Relaxed structures from a DFT study of gaseous ScEtCl2; name: dichloro(ethyl)scandium

They can include metastable forms and fragments. An ion may have rearranged or come apart. Learned potentials proposed many of the starting structures.

The neutral form of ScEtCl2 (2 C, 2 Cl, 5 H and 1 Sc atoms, singlet), relaxed in ωB97X-D3(BJ):
10
pbc="F F F"
Sc 1.382 -0.127 -0.458
C -1.022 0.422 -0.017
C -0.25 -0.621 0.789
H -1.328 1.288 0.571
H -1.884 0.019 -0.547
H -0.431 0.901 -0.861
H -0.661 -1.624 0.675
H -0.168 -0.357 1.843
Cl 1.623 -1.464 -2.32
Cl 2.74 1.563 0.325

The cation of ScEtCl2 (2 C, 2 Cl, 5 H and 1 Sc atoms, charge +1, doublet), relaxed in ωB97X-D3(BJ):
10
pbc="F F F"
Sc -1.32 -0.432 0.631
C 0.589 0.636 -0.543
C 1.044 -0.655 0.064
H 1.442 1.107 -1.055
H -0.161 0.513 -1.343
H 0.281 1.393 0.198
H 1.141 -1.538 -0.564
H 1.589 -0.642 1.006
Cl -2.814 -1.094 -0.864
Cl -1.792 0.71 2.47

The anion of ScEtCl2 (2 C, 2 Cl, 5 H and 1 Sc atoms, charge -1, doublet), relaxed in ωB97X-D3(BJ):
10
pbc="F F F"
Sc 1.474 -0.148 -1.075
C -1.099 0.548 0.742
C -0.255 -0.652 0.286
H -0.488 1.283 1.279
H -1.94 0.286 1.405
H -1.526 1.082 -0.115
H -0.898 -1.384 -0.229
H 0.141 -1.183 1.167
Cl 2.81 -2.014 -1.828
Cl 1.781 2.181 -1.633

The neutral form of ScEtCl (2 C, 1 Cl, 5 H and 1 Sc atoms, doublet), relaxed in ωB97X-D3(BJ):
9
pbc="F F F"
Sc 1.177 0.181 -1.026
C -0.866 0.528 0.23
C 0 -0.704 0.548
H -1.774 0.661 0.822
H -0.298 1.474 0.372
H -1.216 0.52 -0.825
H -0.553 -1.629 0.373
H 0.348 -0.685 1.582
Cl 3.183 -0.346 -2.075

The cation of ScEtCl (2 C, 1 Cl, 5 H and 1 Sc atoms, charge +1, singlet), relaxed in ωB97X-D3(BJ):
9
pbc="F F F"
Sc 1.428 -0.185 -0.913
C -0.631 0.667 0.129
C 0.294 -0.344 0.79
H -1.59 0.246 -0.169
H -0.786 1.577 0.708
H -0.237 1.086 -0.861
H -0.172 -1.308 0.985
H 0.788 0.041 1.687
Cl 0.905 -1.78 -2.357

The anion of ScEtCl (2 C, 1 Cl, 5 H and 1 Sc atoms, charge -1, singlet), relaxed in ωB97X-D3(BJ):
9
pbc="F F F"
Sc 2.046 -0.735 -0.399
C -0.985 0.425 0.067
C 0.123 -0.456 0.655
H -1.889 0.488 0.693
H -0.634 1.451 -0.09
H -1.304 0.057 -0.915
H -0.253 -1.482 0.821
H 0.413 -0.086 1.654
Cl 2.483 0.339 -2.485
